Relaxed structures: Pm-3m TmMg(100) on Fm-3m SrO(100)

5 cells of TmMg(100) on 5 of SrO(100), with [01-2] along [01-3]; the film is strained by −2.5% and −2.5% in the plane and +3.5% along its normal. The learned potential PET-MAD placed the film on the substrate, for up to three pairs of terminations. DFT then relaxed up to 6 Å on each side of the interface, with the rest of the substrate held and the rest of the film rigid, and the same atoms of each slab alone.

The interface (20 Mg, 35 O, 35 Sr and 20 Tm atoms), relaxed in r2SCAN+rVV10:
110
Lattice="3.6408 7.2816 0 -7.2816 3.6408 0 0 0 46.08" pbc="T T F"
Sr 0 0 6.787
Sr -3.641 3.641 6.787
Sr 0 3.641 6.787
Sr -3.641 7.282 6.787
Sr 0 7.282 6.787
O -1.821 1.816 6.857
O -5.462 5.457 6.857
O -1.822 5.457 6.857
O 1.819 5.457 6.857
O -1.822 9.098 6.857
O -0.001 0.001 9.338
Sr -1.82 1.822 9.337
O -3.642 3.642 9.338
O -0.001 3.642 9.338
Sr -5.461 5.463 9.337
Sr -1.82 5.463 9.337
Sr 1.821 5.463 9.337
O -3.642 7.283 9.338
O -0.001 7.283 9.338
Sr -1.82 9.104 9.337
Sr 0 0 11.918
O -1.82 1.82 11.918
Sr -3.641 3.641 11.918
Sr 0 3.641 11.918
O -5.461 5.461 11.918
O -1.82 5.461 11.918
O 1.82 5.461 11.918
Sr -3.641 7.282 11.918
Sr 0 7.282 11.918
O -1.82 9.102 11.918
O 0 0 14.493
Sr -1.82 1.82 14.493
O -3.641 3.641 14.493
O 0 3.641 14.493
Sr -5.461 5.461 14.493
Sr -1.82 5.461 14.493
Sr 1.82 5.461 14.493
O -3.641 7.282 14.493
O 0 7.282 14.493
Sr -1.82 9.102 14.493
Sr 0 0 17.067
O -1.82 1.82 17.067
Sr -3.641 3.641 17.067
Sr 0 3.641 17.067
O -5.461 5.461 17.067
O -1.82 5.461 17.067
O 1.82 5.461 17.067
Sr -3.641 7.282 17.067
Sr 0 7.282 17.067
O -1.82 9.102 17.067
Sr -1.82 5.46 19.546
Sr -1.817 1.818 19.648
Sr -5.463 5.456 19.648
Sr 1.822 5.464 19.648
Sr -1.824 9.102 19.648
O 0 -0.001 19.707
O -3.674 3.605 19.659
O 0.035 3.607 19.659
O -3.676 7.314 19.659
O 0.033 7.316 19.659
O -1.82 5.459 21.857
Sr -3.578 3.708 22.208
Sr -0.069 3.701 22.209
Sr -3.572 7.217 22.207
Sr -0.063 7.211 22.209
Sr -3.641 10.921 22.348
O -1.83 1.897 22.428
O -5.382 5.469 22.428
O 1.742 5.45 22.428
O -1.812 9.021 22.428
Tm -1.84 2.056 24.627
Tm 1.584 5.441 24.626
Tm -5.222 5.477 24.627
Tm -1.804 8.861 24.626
Tm 3.641 7.28 26.083
Mg -1.822 5.458 26.522
Mg 0.326 2.989 26.946
Mg -4.292 3.309 26.948
Mg 0.65 7.604 26.948
Mg -3.969 7.931 26.95
Tm -2.102 2.835 29.082
Tm 0.799 5.175 29.084
Tm -4.443 5.738 29.081
Tm -1.539 8.078 29.083
Tm -3.642 10.916 29.165
Mg 0.363 2.544 30.996
Mg -4.734 3.272 30.996
Mg -1.821 5.456 30.996
Mg 1.091 7.641 30.996
Mg -4.006 8.369 30.996
Tm -2.185 2.908 32.929
Tm 0.727 5.092 32.929
Tm -4.37 5.82 32.929
Tm -1.457 8.005 32.929
Tm -3.642 10.918 32.929
Mg 0.366 2.543 34.917
Mg -4.732 3.271 34.917
Mg -1.819 5.456 34.917
Mg 1.094 7.64 34.917
Mg -4.003 8.369 34.917
Tm -2.184 2.907 36.935
Tm 0.729 5.091 36.935
Tm -4.368 5.819 36.935
Tm -1.455 8.004 36.935
Tm -3.64 10.917 36.935
Mg 0.367 2.543 38.999
Mg -4.73 3.272 38.999
Mg -1.817 5.456 38.999
Mg 1.095 7.641 38.999
Mg -4.002 8.369 38.999

The strained slab of Pm-3m TmMg(100) alone (20 Mg and 20 Tm atoms), relaxed in r2SCAN+rVV10:
40
Lattice="3.6408 7.2816 0 -7.2816 3.6408 0 0 0 28" pbc="T T F"
Tm -2.186 2.9 7.341
Tm 0.726 5.084 7.341
Tm -4.371 5.812 7.341
Tm -1.458 7.997 7.341
Tm -3.643 10.909 7.341
Mg 0.362 2.535 9.173
Mg -4.735 3.264 9.173
Mg -1.822 5.448 9.173
Mg 1.09 7.633 9.173
Mg -4.007 8.361 9.173
Tm -2.186 2.9 11.043
Tm 0.726 5.084 11.043
Tm -4.371 5.812 11.043
Tm -1.458 7.997 11.043
Tm -3.643 10.909 11.043
Mg 0.362 2.535 12.979
Mg -4.735 3.264 12.979
Mg -1.822 5.448 12.979
Mg 1.09 7.633 12.979
Mg -4.007 8.361 12.979
Tm -2.186 2.9 14.913
Tm 0.726 5.084 14.913
Tm -4.371 5.812 14.913
Tm -1.458 7.997 14.913
Tm -3.643 10.909 14.913
Mg 0.365 2.535 16.9
Mg -4.732 3.263 16.9
Mg -1.82 5.448 16.9
Mg 1.093 7.632 16.9
Mg -4.004 8.36 16.9
Tm -2.185 2.899 18.918
Tm 0.728 5.083 18.918
Tm -4.369 5.811 18.918
Tm -1.457 7.996 18.918
Tm -3.641 10.908 18.918
Mg 0.366 2.535 20.982
Mg -4.731 3.263 20.982
Mg -1.818 5.448 20.982
Mg 1.094 7.632 20.982
Mg -4.003 8.361 20.982

The interface (20 Mg, 35 O, 35 Sr and 20 Tm atoms), relaxed in r2SCAN+rVV10:
110
Lattice="3.6408 7.2816 0 -7.2816 3.6408 0 0 0 46.08" pbc="T T F"
Sr 0 0 7.118
Sr -3.641 3.641 7.118
Sr 0 3.641 7.118
Sr -3.641 7.282 7.118
Sr 0 7.282 7.118
O -1.821 1.816 7.189
O -5.462 5.457 7.189
O -1.822 5.457 7.189
O 1.819 5.457 7.189
O -1.822 9.098 7.189
O -0.001 0.001 9.669
Sr -1.82 1.822 9.668
O -3.642 3.642 9.669
O -0.001 3.642 9.669
Sr -5.461 5.463 9.668
Sr -1.82 5.463 9.668
Sr 1.821 5.463 9.668
O -3.642 7.283 9.669
O -0.001 7.283 9.669
Sr -1.82 9.104 9.668
Sr 0 0 12.25
O -1.82 1.82 12.25
Sr -3.641 3.641 12.25
Sr 0 3.641 12.25
O -5.461 5.461 12.25
O -1.82 5.461 12.25
O 1.82 5.461 12.25
Sr -3.641 7.282 12.25
Sr 0 7.282 12.25
O -1.82 9.102 12.25
O 0 0 14.824
Sr -1.82 1.82 14.824
O -3.641 3.641 14.824
O 0 3.641 14.824
Sr -5.461 5.461 14.824
Sr -1.82 5.461 14.824
Sr 1.82 5.461 14.824
O -3.641 7.282 14.824
O 0 7.282 14.824
Sr -1.82 9.102 14.824
Sr 0 0 17.398
O -1.82 1.82 17.398
Sr -3.641 3.641 17.398
Sr 0 3.641 17.398
O -5.461 5.461 17.398
O -1.82 5.461 17.398
O 1.82 5.461 17.398
Sr -3.641 7.282 17.398
Sr 0 7.282 17.398
O -1.82 9.102 17.398
Sr -1.82 1.819 19.906
O -3.657 3.663 19.971
O 0.024 3.656 19.971
Sr -5.461 5.456 19.981
Sr -1.815 5.459 19.981
Sr 1.817 5.461 19.981
O -3.64 7.28 20.038
O -0.023 7.264 19.971
Sr -1.819 9.105 19.981
O -3.623 10.898 19.971
O -1.819 1.818 22.278
Sr -0.058 0.032 22.523
Sr -3.58 3.605 22.523
Sr -0.032 3.579 22.523
Sr 0.035 7.339 22.523
O -5.521 5.44 22.588
O -1.8 5.397 22.588
O 1.804 5.521 22.588
Sr -3.639 7.279 22.592
O -1.757 9.118 22.588
Mg -1.723 5.242 24.681
Mg -5.676 5.362 24.682
Mg 1.727 5.674 24.682
Mg -1.603 9.194 24.681
Mg -3.639 7.277 25.807
Tm -1.818 1.817 26.539
Tm 0.839 3.929 27.053
Tm -3.931 4.472 27.053
Tm -0.835 6.984 27.054
Tm -3.346 10.08 27.054
Mg -3.639 7.276 28.888
Mg 0.723 1.482 29.022
Mg -1.485 4.357 29.022
Mg 1.488 6.556 29.023
Mg -0.719 9.431 29.023
Tm -1.819 1.816 30.967
Tm 1.094 4 30.967
Tm -4.003 4.728 30.967
Tm -1.091 6.913 30.967
Tm -3.275 9.825 30.967
Mg -1.455 4.364 32.9
Mg -6.552 5.092 32.9
Mg 1.458 6.549 32.9
Mg -3.639 7.277 32.9
Mg -0.727 9.461 32.9
Tm -1.821 1.815 34.903
Tm 1.091 4 34.903
Tm -4.006 4.728 34.903
Tm -1.093 6.912 34.903
Tm -3.278 9.825 34.903
Mg -4.365 2.182 36.905
Mg -1.452 4.366 36.905
Mg -6.55 5.095 36.905
Mg 1.46 6.551 36.905
Mg -3.637 7.279 36.905
Tm -1.816 1.816 38.858
Tm 1.097 4 38.858
Tm -4.001 4.728 38.858
Tm -1.088 6.913 38.858
Tm -3.272 9.825 38.858

The strained slab of Pm-3m TmMg(100) alone (20 Mg and 20 Tm atoms), relaxed in r2SCAN+rVV10:
40
Lattice="3.6408 7.2816 0 -7.2816 3.6408 0 0 0 28" pbc="T T F"
Mg -1.453 4.359 7.016
Mg -6.55 5.089 7.015
Mg 1.457 6.541 7.014
Mg -3.639 7.271 7.015
Mg -0.725 9.457 7.015
Tm -1.819 1.809 9.076
Tm 1.093 3.993 9.077
Tm -4.004 4.722 9.077
Tm -1.092 6.908 9.076
Tm -3.275 9.819 9.075
Mg -1.454 4.36 11.099
Mg -6.552 5.086 11.099
Mg 1.46 6.543 11.1
Mg -3.64 7.272 11.1
Mg -0.727 9.457 11.099
Tm -1.821 1.81 13.094
Tm 1.091 3.995 13.094
Tm -4.006 4.723 13.094
Tm -1.093 6.907 13.094
Tm -3.278 9.82 13.094
Mg -1.457 4.359 15.028
Mg -6.555 5.087 15.028
Mg 1.455 6.543 15.028
Mg -3.642 7.271 15.028
Mg -0.729 9.456 15.028
Tm -1.824 1.81 17.03
Tm 1.089 3.995 17.03
Tm -4.008 4.723 17.03
Tm -1.096 6.907 17.03
Tm -3.28 9.82 17.03
Mg -1.455 4.361 19.032
Mg -6.552 5.089 19.032
Mg 1.457 6.546 19.032
Mg -3.64 7.274 19.032
Mg -0.727 9.458 19.032
Tm -1.819 1.81 20.986
Tm 1.094 3.995 20.986
Tm -4.003 4.723 20.986
Tm -1.091 6.907 20.986
Tm -3.275 9.82 20.986
